Relaxed structures: amorphous SiO2/HfO2 with an oxide layer of 75% Ag and 25% La

Each slab has the added oxide between SiO2 below and HfO2 above. Learned potentials melted, quenched and relaxed it. DFT then relaxed only its middle, for up to 12 steps.

A slab (Ag6Hf24La2O102Si24), relaxed in r2SCAN:
158
Lattice="10.5 0 0 0 10.5 0 0 0 28" pbc="T T F"
O 0.8 4.905 5.041
O 2.121 7.28 5.025
O 3.674 9.359 5.33
O 4.831 1.484 5.435
O 0.813 2.128 5.387
O 10.127 7.461 5.396
O 3.021 3.514 5.502
Si 0.868 6.426 5.609
O 6.137 9.443 5.666
Si 1.425 3.586 5.79
O 0.05 10.174 5.799
Si 4.831 10.38 5.909
Si 3.241 7.932 5.997
Si 4.372 2.923 6.19
O 5.405 4.219 6.175
O 4.287 6.705 6.182
Si 9.913 8.779 6.35
O 6.742 6.724 6.418
Si 0.687 0.964 6.536
O 8.355 8.876 6.58
Si 6.857 8.357 6.662
Si 5.452 5.758 6.788
O 1.055 6.288 7.228
O 2.126 0.716 7.279
O 1.073 3.748 7.365
O 2.691 8.242 7.515
O 4.603 10.493 7.501
O 4.023 2.496 7.733
O 10.264 1.556 7.76
O 0.096 8.623 7.812
Si 3.498 0.993 8.132
Si 1.317 7.613 8.118
O 6.269 8.581 8.148
O 5.309 5.519 8.395
Si 0.381 2.865 8.519
O 9.749 3.789 9.18
O 7.419 4.655 9.563
O 3.354 0.647 9.68
O 1.443 2.602 9.722
O 1.464 7.436 9.682
Si 6.009 5.371 9.811
Si 6.453 8.461 9.79
Si 8.632 3.932 10.338
O 2.35 5.06 10.347
O 6.16 6.905 10.377
O 7.867 8.903 10.399
O 5.317 9.47 10.38
Ag 8.203 0.449 10.546
O 5.194 4.354 10.788
Si 4.329 0.136 10.873
Si 1.922 3.599 10.914
Si 2.027 6.555 10.893
O 8.334 2.502 11.001
O 5.185 1.496 11.281
O 9.034 5.018 11.5
O 3.366 7.264 11.488
O 3.152 2.937 11.675
Si 4.762 3.046 11.708
O 0.799 6.424 11.939
O 0.735 3.807 12.01
O 3.395 9.911 12.001
Si 10.382 5.162 12.405
Ag 10.059 1.651 12.576
Si 3.529 8.415 12.665
Ag 8.075 9.284 12.889
Ag 7.314 1.666 13.009
O 5.356 3.454 13.123
O 4.957 8.406 13.483
La 6.064 5.983 13.661
O 2.432 7.897 13.728
O 10.033 5.369 13.936
O 8.744 0.479 14.347
O 0.945 1.538 14.342
O 7.894 7.234 14.309
O 5.688 0.864 14.381
O 0.005 9.013 14.781
Ag 8.96 3.272 14.882
O 6.851 4.338 14.938
Hf 9.842 7.225 14.944
O 3.134 0.174 14.961
O 3.421 2.739 15.111
Si 2.326 1.558 15.226
Hf 5.408 2.751 15.183
O 3.87 5.969 15.157
Si 2.768 7.201 15.197
Hf 4.831 9.723 15.17
Hf 10.182 0.317 15.634
O 1.334 6.607 15.753
O 3.51 8.353 16.047
O 1.576 1.383 16.707
O 8.958 1.635 16.759
O 6.009 1.666 16.823
O 6.034 9.422 16.796
O 5.259 4.001 16.927
O 9.479 6.88 16.864
O 9.504 4.222 17.07
O 9.145 9.615 17.072
O 2.091 4.195 17.178
La 7.364 5.44 17.151
Hf 7.483 0.355 17.425
Hf 3.813 5.346 17.399
Hf 0.521 5.437 17.539
O 5.287 6.67 17.589
Ag 2.748 10.127 17.676
O 2.525 6.809 18.281
O 3.82 1.76 18.604
Hf 1.977 2.575 18.562
Hf 5.562 2.737 18.611
Hf 9.226 2.739 18.593
Hf 9.165 8.208 18.558
Hf 5.736 8.302 18.587
O 7.555 7.107 18.697
O 0.311 1.617 18.946
O 7.439 1.626 18.931
O 7.384 4.11 18.996
O 0.738 9.127 19.003
O 0.455 4.143 19.122
O 4.046 4.33 19.114
O 0.236 6.781 19.118
O 7.449 9.527 19.063
Si 1.595 7.735 19.206
O 4.051 9.19 19.151
O 2.188 2.954 20.724
O 5.685 2.956 20.726
O 9.187 2.95 20.728
O 2.188 8.202 20.74
O 5.686 8.203 20.74
O 9.187 8.2 20.739
O 2.188 0.228 20.928
O 5.69 0.228 20.93
O 9.188 0.223 20.933
O 2.187 5.48 20.925
O 5.693 5.48 20.93
O 9.19 5.478 20.926
Hf 0.438 4.366 21.21
Hf 3.939 4.368 21.21
Hf 7.44 4.366 21.213
Hf 0.439 9.614 21.224
Hf 3.938 9.615 21.224
Hf 7.437 9.613 21.226
Hf 2.189 1.704 22.309
Hf 5.689 1.704 22.311
Hf 9.189 1.699 22.312
Hf 2.189 6.947 22.319
Hf 5.69 6.949 22.321
Hf 9.19 6.946 22.319
O 0.439 0.556 22.742
O 3.939 0.557 22.74
O 7.439 0.555 22.745
O 0.441 2.994 22.681
O 3.935 2.996 22.681
O 7.434 2.993 22.683
O 0.438 5.8 22.741
O 3.938 5.801 22.739
O 7.444 5.8 22.744
O 0.439 8.241 22.695
O 3.937 8.242 22.695
O 7.434 8.24 22.697

A slab (Ag6Hf24La2O102Si24), relaxed in r2SCAN:
158
Lattice="10.5 0 0 0 10.5 0 0 0 29" pbc="T T F"
O 8.537 1.519 5.391
O 7.627 9.33 5.427
O 7.318 6.586 5.493
O 9.685 7.836 5.623
O 0.241 3.421 5.733
O 8.149 4.062 5.666
O 1.026 5.926 5.897
Si 9.214 2.897 6.05
O 5.529 4.662 6.038
Si 7.677 0.293 6.121
Si 8.112 7.9 6.057
Si 7.079 5.138 6.227
O 2.837 4.144 6.285
Si 1.261 4.443 6.535
Si 0.442 7.311 6.476
O 6.146 0.677 6.555
O 1.574 8.473 6.741
Si 4.309 4.074 6.963
O 4.557 2.524 7.276
O 8.451 0.153 7.539
O 9.367 2.627 7.648
O 7.882 7.853 7.678
O 7.405 5.312 7.819
Si 5.653 1.527 7.874
O 10.353 6.924 7.926
O 3.285 7.091 8.039
Si 2.449 8.462 8.125
O 0.984 4.418 8.154
Si 8.473 1.536 8.408
O 4.376 4.827 8.398
O 7.002 2.208 8.477
O 3.362 9.729 8.473
Si 7.291 6.694 8.667
O 5.745 7.101 8.815
Si 4.351 6.326 8.974
O 5.14 0.735 9.216
Si 0.083 7.599 9.406
O 1.445 8.464 9.388
O 9.271 1.023 9.723
Si 0.504 4.695 9.663
Si 4.032 10.239 9.858
O 9.495 8.682 9.96
O 9.509 4.21 10.099
O 8.011 6.385 10.058
O 0.497 6.25 10.215
O 1.627 3.871 10.461
O 3.978 6.502 10.547
O 2.916 0.533 10.74
Si 9.412 10.179 10.673
O 4.595 9.048 10.815
Si 8.451 5.106 10.989
O 0.4 10.273 11.375
Si 4.626 7.591 11.613
Ag 7.672 2.037 11.706
O 7.337 4.2 11.672
O 8.169 10.336 11.657
Si 1.758 0.511 11.866
Si 1.855 3.56 12.01
O 9.197 5.9 12.236
O 6.014 7.139 12.243
O 1.408 2.028 12.335
O 3.414 3.795 12.32
Ag 1.197 8.229 12.719
O 0.842 4.433 12.898
O 3.583 7.659 12.919
Ag 7.752 8.69 12.996
O 2.188 10.347 13.273
Si 10.114 5.308 13.446
Si 4.007 3.822 13.85
O 5.526 3.33 13.937
La 6.798 5.558 13.965
O 0.333 6.613 14.114
O 4.119 5.423 14.218
Ag 6.807 1.734 14.326
O 9.113 4.554 14.441
Si 3.841 7.02 14.426
O 2.901 3.039 14.703
O 8.332 0.408 14.819
Hf 2.272 1.171 14.863
O 8.03 7.608 14.917
Ag 9.437 2.444 14.997
O 5.129 7.529 15.237
O 2.518 7.314 15.29
Si 1.018 6.788 15.606
O 3.764 0.554 15.781
Hf 8.503 9.304 15.865
O 0.666 1.179 15.984
O 6.529 4.972 16.298
O 0.218 8.026 16.283
O 1.041 5.387 16.401
Ag 8.622 5.797 16.464
O 6.739 9.525 16.7
Hf 5.609 7.902 17.203
La 5.359 0.925 17.313
O 9.506 9.909 17.571
O 9.536 3.028 17.765
O 4.267 3.099 17.783
O 4.565 6.218 17.901
O 4.349 9.338 17.88
Hf 0.117 1.139 17.979
Hf 5.827 4.414 18.026
Hf 0.469 4.491 18.147
O 9.929 6.366 18.183
O 6.833 2.513 18.317
O 7.167 7.317 18.333
Hf 0.252 8.421 18.334
O 1.524 2.588 18.378
O 1.419 10.194 18.61
O 2.077 7.781 18.975
O 2.082 4.844 19.274
Hf 3.187 2.985 19.418
O 7.309 4.758 19.387
Hf 8.395 2.939 19.496
Hf 3.423 6.347 19.52
Hf 3.19 9.613 19.474
Hf 8.447 6.438 19.558
O 3.948 1.044 19.685
O 9.627 1.33 19.792
O 9.773 4.543 19.903
O 4.549 4.555 19.915
O 4.432 8.061 20.004
O 9.659 8.1 19.951
O 1.016 2.843 21.538
O 6.263 2.848 21.517
O 1.014 6.348 21.541
O 6.261 6.352 21.52
O 1.015 9.85 21.54
O 6.261 9.859 21.516
O 8.988 2.845 21.726
O 3.734 2.85 21.721
O 8.989 6.349 21.728
O 3.731 6.352 21.718
O 8.988 9.848 21.724
O 3.732 9.851 21.719
Hf 4.851 1.101 22
Hf 10.106 1.097 22.02
Hf 4.85 4.601 22.001
Hf 10.103 4.597 22.023
Hf 4.849 8.103 21.999
Hf 10.104 8.099 22.023
Hf 2.27 2.848 23.12
Hf 7.511 2.846 23.106
Hf 2.27 6.349 23.12
Hf 7.511 6.35 23.107
Hf 2.27 9.849 23.121
Hf 7.511 9.85 23.105
O 0.975 1.101 23.497
O 3.419 1.098 23.538
O 6.219 1.106 23.477
O 8.661 1.096 23.539
O 0.973 4.598 23.497
O 3.417 4.601 23.535
O 6.218 4.603 23.474
O 8.657 4.596 23.538
O 0.974 8.101 23.497
O 3.418 8.099 23.537
O 6.219 8.108 23.47
O 8.659 8.1 23.54

A slab (Ag6Hf24La2O102Si24), relaxed in r2SCAN:
158
Lattice="10.5 0 0 0 10.5 0 0 0 29" pbc="T T F"
O 0.289 7.352 5.412
O 8.168 8.371 5.411
O 5.524 9.154 5.542
O 7.539 0.433 5.571
O 8.546 5.795 5.62
O 2.95 8.216 5.617
O 7.878 3.098 5.946
Si 9.219 7.242 5.945
Si 7.068 9.426 6.013
O 3.415 0.221 6.273
O 9.895 1.526 6.34
O 10.325 4.081 6.317
Si 1.636 7.568 6.339
Si 4.06 9.236 6.272
Si 8.265 1.59 6.448
Si 8.732 4.411 6.439
O 1.94 2.366 6.466
Si 0.412 2.685 6.882
O 2.099 6.208 7.112
Si 2.875 1.327 7.317
O 1.203 8.597 7.529
O 9.375 7.399 7.563
O 7.112 9.356 7.644
O 4.313 8.902 7.823
O 7.849 1.303 8.027
O 4.19 2.051 7.963
O 8.316 4.594 7.983
Si 10.303 8.498 8.326
O 9.588 9.929 8.276
O 1.874 0.763 8.507
O 0.317 2.795 8.511
O 5.764 4.244 8.512
O 3.12 4.274 8.537
Si 2.657 5.803 8.586
Si 8.041 10.284 8.612
Si 4.426 3.384 8.865
O 3.954 6.67 9.042
Si 7.252 4.418 9.262
Si 4.164 8.23 9.263
Si 1.046 1.76 9.511
O 1.612 6.115 9.821
O 0.086 8.149 9.866
O 2.759 8.627 10.014
O 5.483 8.414 10.139
O 7.499 10.11 10.119
O 7.661 3.097 10.21
O 7.208 5.633 10.316
O 4.478 3.058 10.437
Si 1.513 7.662 10.434
O 0.102 0.924 10.474
O 1.886 2.797 10.477
Ag 0.186 4.637 11.064
Si 6.538 9.197 11.077
Si 3.233 2.563 11.348
O 3.383 0.963 11.461
Si 8.032 2.926 11.808
O 1.458 7.619 12.02
Si 10.35 0.927 12.101
O 7.42 8.35 12.104
O 5.528 10.066 12.056
O 8.796 1.508 12.164
O 8.922 4.224 12.262
O 0.273 9.88 12.482
Si 4.092 0.131 12.632
La 7.283 6.047 12.558
O 6.678 3.017 12.747
O 3.397 3.306 12.755
O 0.86 1.828 12.936
Si 1.47 8.919 13.007
O 2.986 9.534 13.085
O 5.367 7.655 13.759
O 4.695 0.998 13.87
Hf 5.011 3.132 13.87
O 2.891 6.095 13.921
O 5.34 5.165 14.021
Ag 0.612 3.339 14.207
Si 4.429 6.501 14.364
O 1.06 8.33 14.448
La 6.513 9.581 14.439
O 8.769 10.119 14.423
O 9.078 6.627 14.677
Hf 9.635 8.599 15.305
Ag 9.126 1.642 15.434
O 0.395 4.957 15.509
O 8.127 4.265 15.618
Si 9.302 5.389 15.697
Hf 1.98 6.393 15.674
O 4.63 3.118 15.808
O 3.968 6.968 15.897
O 7.692 8.33 16.04
O 0.614 7.513 16.668
O 9.695 9.759 17.02
Ag 4.452 8.751 17.191
O 2.644 5.126 17.316
O 9.143 5.596 17.357
O 6.205 10.362 17.392
O 9.027 2.559 17.506
Ag 0.822 3.069 17.516
Hf 4.296 3.721 17.594
Hf 7.648 4.009 17.64
O 5.866 5.118 17.566
O 2.336 9.858 17.709
Hf 7.81 9.097 17.887
Hf 0.616 8.893 18.182
O 2.942 2.349 18.277
O 6.082 2.666 18.337
O 6.691 7.762 18.739
O 9.273 8.061 18.908
Hf 6.034 0.827 19.127
O 3.992 7.221 19.058
Hf 2.532 0.648 19.165
Ag 9.624 1.49 19.243
Hf 2.501 5.921 19.238
Hf 5.709 6.239 19.243
Hf 9.676 6.171 19.274
O 1.054 7.287 19.316
O 7.851 4.987 19.541
O 7.67 10.352 19.631
O 4.174 4.677 19.679
O 0.695 4.817 19.689
O 0.753 10.295 19.718
O 4.311 10.427 19.682
O 5.992 0.85 21.362
O 9.495 0.848 21.362
O 2.495 0.853 21.364
O 2.488 6.101 21.358
O 5.994 6.099 21.36
O 9.497 6.098 21.36
O 9.494 3.57 21.549
O 2.493 3.575 21.553
O 5.995 3.573 21.554
O 2.495 8.827 21.555
O 5.994 8.823 21.552
O 9.494 8.823 21.551
Hf 0.743 4.693 21.842
Hf 4.244 4.691 21.841
Hf 7.746 4.69 21.842
Hf 0.745 9.943 21.845
Hf 4.245 9.944 21.846
Hf 7.745 9.941 21.844
Hf 2.494 2.107 22.946
Hf 5.994 2.106 22.945
Hf 9.494 2.106 22.944
Hf 2.493 7.355 22.942
Hf 5.993 7.356 22.942
Hf 9.494 7.355 22.943
O 0.744 0.815 23.317
O 4.245 0.816 23.319
O 7.744 0.814 23.314
O 0.743 6.064 23.316
O 4.24 6.066 23.309
O 7.746 6.064 23.312
O 0.742 3.257 23.371
O 4.243 3.257 23.371
O 7.745 3.256 23.372
O 0.743 8.506 23.372
O 4.244 8.506 23.372
O 7.743 8.505 23.371

A slab (Ag6Hf24La2O102Si24), relaxed in r2SCAN:
158
Lattice="10.5 0 0 0 10.5 0 0 0 29" pbc="T T F"
O 8.62 4.161 5.342
O 5.714 4.137 5.534
O 0.747 5.16 5.5
O 2.702 7.331 5.627
O 5.277 7.773 5.814
O 3.892 2.138 5.962
Si 7.195 4.681 6.012
O 7.341 6.293 5.951
O 3.81 9.864 6.139
Si 10.064 4.243 6.161
Si 2.022 5.938 6.217
O 3.202 4.806 6.25
Si 4.367 3.67 6.384
Si 3.845 8.242 6.381
O 0.061 2.708 6.511
O 7.486 8.92 6.6
Si 6.628 7.547 6.667
O 9.301 0.423 6.78
Si 3.911 0.792 6.92
Si 8.727 9.537 7.431
O 7.202 4.192 7.55
O 9.757 8.275 7.513
Si 9.943 1.676 7.635
O 9.688 4.899 7.613
O 1.394 6.51 7.599
O 2.667 0.768 7.93
O 5.21 1.019 7.916
O 4.679 3.568 7.974
O 3.847 7.892 7.985
O 6.277 7.185 8.234
Si 0.535 7.675 8.32
Si 8.517 4.153 8.47
O 8.979 2.593 8.586
O 1.433 8.998 8.563
O 0.371 0.977 8.766
Si 5.148 2.332 8.902
O 8.257 10.079 8.882
Si 1.675 0.043 8.967
Si 4.896 7.31 9.092
O 6.475 2.75 9.748
O 4.372 5.885 9.697
O 10.483 6.984 9.682
O 8.281 5.012 9.776
O 4.073 2.089 10.088
O 4.913 8.357 10.314
O 2.21 0.08 10.476
Si 8.351 10.082 10.533
O 1.895 5.383 10.639
Si 3.469 5.54 11.018
Si 0.65 6.373 11.021
O 7.792 8.632 10.973
O 7.422 0.796 11.113
Si 6.959 2.308 11.239
O 9.751 10.41 11.293
Si 8.379 4.991 11.358
Si 4.127 2.558 11.631
O 3.87 4.133 11.706
O 10.01 5.224 11.722
O 7.961 3.471 11.812
Si 4.52 8.154 11.889
Si 2.558 0.061 12.048
O 7.505 6.165 11.969
O 1.075 7.462 12.028
O 3.744 6.74 12.059
O 5.648 2.29 12.256
Si 7.422 7.787 12.318
O 3.656 9.423 12.377
O 3.215 1.525 12.458
O 0.044 2.149 12.639
Si 10.267 0.54 12.747
O 5.88 8.067 12.719
O 1.249 10.361 12.939
Hf 0.157 3.963 13.394
O 8.386 8.111 13.509
Ag 0.463 7.915 13.895
O 9.349 0.246 14.018
O 1.773 4.418 14.26
O 6.676 10.495 14.339
Hf 5.255 1.415 14.582
O 9.215 4.233 14.586
Ag 8.385 2.1 14.961
O 4.269 3.198 14.95
Ag 8.319 6.058 15.241
Hf 8.094 9.352 15.18
O 3.832 0.357 15.273
Ag 3.67 8.674 15.404
O 4.19 6.494 15.563
O 9.968 8.47 15.58
Hf 3.207 4.714 15.667
O 7.039 7.697 15.815
O 6.37 1.894 16.155
O 1.577 5.956 16.69
Hf 0.708 7.74 16.925
Ag 7.618 3.981 16.953
Hf 5.622 6.865 16.984
O 1.788 9.377 17.216
O 8.138 10.013 17.244
La 3.353 1.33 17.431
O 5.579 4.943 17.38
O 2.846 3.868 17.473
O 5.244 10.221 17.666
Hf 6.819 1.061 17.946
O 9.549 7.582 18.063
O 8.421 2.267 18.203
O 4.251 7.595 18.197
O 1.482 1.123 18.645
O 5.288 2.213 18.715
Hf 1.884 5.464 18.69
O 6.804 7.802 18.69
Ag 8.662 5.692 18.871
O 1.481 7.434 18.921
Hf 8.479 8.946 18.985
Hf 5.205 4.098 19.212
Hf 5.176 8.997 19.219
Hf 1.604 9.528 19.212
La 10.245 2.314 19.492
O 0.239 4.697 19.476
O 10.195 10.043 19.727
O 6.955 10.267 19.712
O 6.886 4.846 19.791
O 3.512 5.051 19.774
O 3.453 10.06 19.752
O 1.672 3.586 21.394
O 5.171 3.591 21.392
O 8.679 3.585 21.394
O 1.676 8.835 21.402
O 5.175 8.839 21.399
O 8.684 8.834 21.402
O 1.671 0.863 21.597
O 5.173 0.865 21.591
O 8.676 0.861 21.596
O 1.674 6.113 21.595
O 5.175 6.117 21.587
O 8.676 6.114 21.591
Hf 3.425 5.003 21.875
Hf 6.924 5.004 21.875
Hf 10.425 5 21.88
Hf 10.425 10.249 21.888
Hf 3.422 10.251 21.884
Hf 6.923 10.252 21.883
Hf 1.672 2.34 22.982
Hf 5.172 2.34 22.976
Hf 8.674 2.338 22.98
Hf 1.675 7.586 22.986
Hf 5.177 7.587 22.981
Hf 8.678 7.585 22.985
O 6.921 3.634 23.346
O 3.423 1.195 23.406
O 6.921 1.194 23.404
O 10.422 1.192 23.41
O 3.422 3.635 23.35
O 10.423 3.634 23.355
O 3.429 6.44 23.403
O 6.925 6.441 23.402
O 10.424 6.439 23.407
O 3.424 8.883 23.358
O 6.926 8.883 23.355
O 10.428 8.881 23.364

A slab (Ag6Hf24La2O102Si24), relaxed in r2SCAN:
158
Lattice="10.5 0 0 0 10.5 0 0 0 29" pbc="T T F"
O 6.755 5.609 5.494
O 3.919 6.022 5.484
O 9.316 6.219 5.501
O 10.026 8.776 5.5
O 8.464 3.611 5.668
O 1.366 6.71 5.667
O 8.96 0.891 5.883
Si 8.218 5.173 6.067
Si 10.4 7.28 6.068
O 2.693 2.35 6.181
O 5.055 3.831 6.235
Si 5.292 5.45 6.167
O 0.951 0.298 6.348
Si 9.948 10.167 6.351
Si 2.692 6.386 6.518
Si 8.991 2.382 6.587
O 4.995 1.237 6.875
Si 1.38 1.749 6.946
Si 4.161 2.634 6.853
O 0.071 2.704 6.86
O 3.12 7.67 7.412
O 5.401 6.365 7.534
O 5.299 9.043 7.486
O 2.547 5.173 7.611
O 8.339 5.241 7.686
O 10.437 7.407 7.699
O 9.418 9.768 7.849
O 8.08 2.36 7.941
Si 5.199 0.071 8.001
Si 4.609 7.704 8.069
O 3.86 3.095 8.375
O 1.715 1.569 8.51
O 6.625 0.3 8.709
Si 9.597 8.398 8.699
Si 3.162 4.442 8.939
O 3.906 0.121 8.98
O 8.208 7.57 8.968
Si 8.342 5.941 9.127
Si 7.568 1.504 9.182
O 4.597 5.025 9.316
Si 2.67 0.887 9.64
O 4.801 7.572 9.687
O 8.877 0.992 9.988
O 6.902 5.831 10.014
O 9.337 5.153 10.11
O 6.726 2.46 10.169
Si 5.325 6.084 10.229
O 10.257 8.727 10.159
O 2.364 4.62 10.341
O 1.809 10.232 10.332
O 3.26 1.896 10.743
Ag 0.654 6.698 11.178
Si 0.65 9.629 11.256
Si 9.307 1.503 11.47
O 9.867 3.018 11.476
Si 9.086 4.471 11.63
O 4.545 5.776 11.652
Si 6.829 2.634 11.779
Si 3.07 4.992 11.847
O 10.359 0.4 11.956
O 7.542 4.06 12.034
O 7.908 1.497 12.34
Si 3.807 2.078 12.265
O 5.417 2.296 12.404
O 1.141 8.819 12.526
O 3.283 3.583 12.632
O 9.654 5.555 12.618
O 2.08 5.86 12.701
Ag 3.243 8.066 12.664
O 3.361 0.883 13.193
Ag 7.615 0.254 14.39
O 4.307 7.333 14.534
La 1.564 0.14 14.593
O 10.023 3.558 14.723
La 10.448 5.703 14.774
Ag 6.058 8.348 14.875
Ag 2.951 3.768 14.955
O 10.099 0.993 15.074
Ag 4.854 0.576 15.383
Si 9.44 2.369 15.618
O 7.845 8.976 15.618
O 2.78 1.763 15.743
O 2.387 5.867 15.739
Si 3.237 7.274 15.718
O 7.829 2.072 15.796
O 2.294 8.626 15.783
O 8.68 5.752 16.109
O 9.654 2.658 17.259
O 3.774 7.287 17.305
O 6.337 0.312 17.508
O 3.915 3.791 17.5
O 6.368 7.211 17.516
Hf 7.515 9.019 17.545
O 3.703 0.083 17.576
O 1.215 0.23 17.575
O 1.384 3.75 17.601
Hf 2.641 1.991 17.723
O 6.847 3.788 17.802
Hf 7.738 5.695 17.759
O 1.258 7.133 17.764
Hf 7.756 1.864 17.91
Hf 2.542 5.383 17.895
Hf 2.367 9.016 17.93
O 8.834 10.461 18.064
O 8.804 7.663 18.326
O 9.291 5.243 18.981
Hf 5.049 0.202 19.12
Hf 10.421 0.399 19.136
Hf 10.434 3.583 19.057
Hf 5.229 3.758 19.085
Hf 5.105 7.244 19.131
Hf 10.426 7.015 19.187
O 4.001 1.996 19.253
O 3.963 5.54 19.312
O 3.798 8.866 19.392
O 1.273 1.965 19.533
O 9.156 2.047 19.518
O 0.906 8.995 19.527
O 6.412 8.997 19.506
O 6.45 1.916 19.573
O 1.256 5.362 19.608
O 6.46 5.575 19.611
O 0.047 0.217 21.244
O 5.297 0.211 21.247
O 0.05 3.718 21.246
O 5.301 3.712 21.247
O 0.054 7.21 21.247
O 5.303 7.217 21.25
O 2.572 0.211 21.44
O 7.821 0.213 21.443
O 2.575 3.712 21.442
O 7.825 3.713 21.441
O 2.58 7.211 21.441
O 7.828 7.21 21.442
Hf 1.458 1.962 21.727
Hf 6.707 1.963 21.73
Hf 1.46 5.463 21.731
Hf 6.711 5.462 21.731
Hf 1.46 8.96 21.727
Hf 6.708 8.961 21.732
Hf 4.043 0.21 22.829
Hf 9.292 0.212 22.828
Hf 4.043 3.709 22.831
Hf 9.295 3.712 22.83
Hf 4.046 7.211 22.832
Hf 9.297 7.211 22.831
O 0.085 1.964 23.197
O 5.334 1.961 23.199
O 0.088 5.462 23.202
O 5.338 5.459 23.2
O 0.087 8.964 23.195
O 5.338 8.963 23.204
O 2.894 1.959 23.257
O 8.144 1.964 23.258
O 2.897 5.462 23.26
O 8.148 5.462 23.26
O 2.896 8.96 23.256
O 8.146 8.96 23.257

A slab (Ag6Hf24La2O102Si24), relaxed in r2SCAN:
158
Lattice="10.5 0 0 0 10.5 0 0 0 29" pbc="T T F"
O 10.09 9.16 5.32
O 9.346 1.275 5.405
O 10.116 6.56 5.39
O 9.196 4.045 5.536
O 2.081 8.043 5.63
Si 0.441 7.893 5.902
O 7.469 5.895 6.07
Si 9.2 10.285 6.096
Si 9.087 5.543 6.181
O 4.703 9.292 6.22
O 7.614 9.796 6.193
Si 9.341 2.633 6.325
O 5.853 1.203 6.387
O 4.55 5.86 6.377
Si 3.198 8.731 6.702
Si 6.062 10.117 6.732
O 5.995 3.833 6.848
Si 6.083 5.442 6.844
O 0.166 2.857 7.227
Si 6.465 2.39 7.33
O 8.076 2.392 7.305
O 2.293 9.936 7.296
O 0.282 7.858 7.543
O 10.027 10.475 7.502
O 1.754 5.787 7.645
Si 3.392 6.002 7.578
O 9.614 5.577 7.758
O 3.493 7.612 7.855
Si 1.002 10.329 8.196
O 6.267 6.156 8.287
O 6.15 9.936 8.348
Si 0.398 6.431 8.354
O 3.85 4.76 8.548
O 1.461 1.271 8.777
O 6.029 2.026 8.847
Si 0.568 2.601 8.769
O 1.479 3.824 9.397
Si 6.404 0.565 9.509
O 0.844 9.348 9.478
O 9.799 2.332 9.723
Si 6.683 6.456 9.766
O 8.169 7.076 9.772
Si 2.812 4.672 9.882
O 0.157 6.422 9.947
O 7.964 0.439 9.99
O 2.724 6.313 10.265
O 5.736 7.556 10.489
Si 9.174 1.24 10.733
O 6.668 5.111 10.694
O 5.425 0.361 10.767
Si 9.348 6.838 10.838
Si 0.435 9.252 11.025
O 3.244 4.062 11.319
O 10.324 0.238 11.373
O 9.71 8.272 11.473
Si 2.55 7.093 11.713
O 1.734 8.508 11.695
O 8.532 2.101 11.909
O 8.83 5.787 11.976
Si 5.563 7.702 12.088
Si 7.281 5.253 12.2
Si 5.372 0.136 12.374
O 4 7.453 12.41
O 6.099 9.143 12.627
O 1.874 5.958 12.651
Si 2.603 4.468 12.828
O 6.424 6.518 12.867
O 3.937 0.04 13.009
O 7.156 3.904 13.05
O 6.329 1.256 13.103
Ag 2.611 1.588 13.21
Si 7.583 2.323 13.197
O 1.498 3.366 13.214
O 3.786 4.637 13.887
Ag 10.322 2.688 14.279
O 8.36 1.898 14.523
Ag 1.009 8.555 14.978
La 7.763 9.896 15.118
Ag 4.249 2.972 15.235
La 4.647 6.51 15.28
Ag 3.518 0.055 15.452
Ag 7.889 6.192 15.616
O 9.48 8.652 15.623
O 2.99 8.248 15.66
O 6.223 8.328 15.708
O 6.147 4.645 15.84
O 3.851 1.826 17.039
O 8.017 2.239 17.436
O 7.772 9.998 17.423
O 0.853 2.046 17.499
O 4.513 7.163 17.494
O 0.918 7.29 17.474
O 0.995 9.799 17.527
Hf 6.415 3.609 17.572
O 4.307 4.4 17.648
O 0.942 4.531 17.555
O 8.192 4.733 17.57
O 7.974 7.452 17.618
O 4.45 9.734 17.584
Hf 2.673 8.469 17.739
Hf 9.779 8.503 17.77
Hf 2.578 3.221 17.931
Hf 6.159 8.505 17.855
Hf 9.731 3.275 17.991
O 6.009 1.874 18.854
Hf 0.903 0.633 19.038
Hf 4.377 0.668 19
Hf 7.826 0.788 18.994
Hf 0.958 5.941 19.047
Hf 4.433 5.858 19.085
Hf 7.989 6.049 19.128
O 2.719 7.043 19.231
O 6.171 7.081 19.344
O 9.752 7.092 19.328
O 2.676 1.831 19.358
O 9.636 1.822 19.369
O 6.28 4.57 19.393
O 9.64 9.812 19.398
O 2.664 9.79 19.475
O 6.201 9.868 19.503
O 2.644 4.538 19.551
O 9.727 4.552 19.566
O 4.441 0.448 21.182
O 0.93 0.453 21.177
O 7.941 0.452 21.179
O 0.925 5.701 21.174
O 4.441 5.697 21.176
O 7.929 5.703 21.177
O 0.93 3.177 21.368
O 4.433 3.171 21.366
O 7.931 3.176 21.37
O 0.935 8.427 21.364
O 4.438 8.424 21.369
O 7.936 8.425 21.374
Hf 2.682 4.29 21.655
Hf 6.182 4.294 21.66
Hf 9.679 4.295 21.658
Hf 2.686 9.543 21.661
Hf 6.189 9.543 21.663
Hf 9.686 9.547 21.661
Hf 0.931 1.71 22.759
Hf 4.434 1.71 22.761
Hf 7.933 1.709 22.761
Hf 0.932 6.96 22.754
Hf 4.435 6.957 22.758
Hf 7.935 6.957 22.762
O 2.683 0.418 23.128
O 6.19 0.419 23.132
O 9.686 0.419 23.135
O 2.683 5.668 23.12
O 6.184 5.668 23.134
O 9.68 5.669 23.13
O 2.682 2.859 23.186
O 6.179 2.861 23.189
O 9.681 2.861 23.188
O 2.683 8.107 23.186
O 6.183 8.109 23.191
O 9.689 8.11 23.188
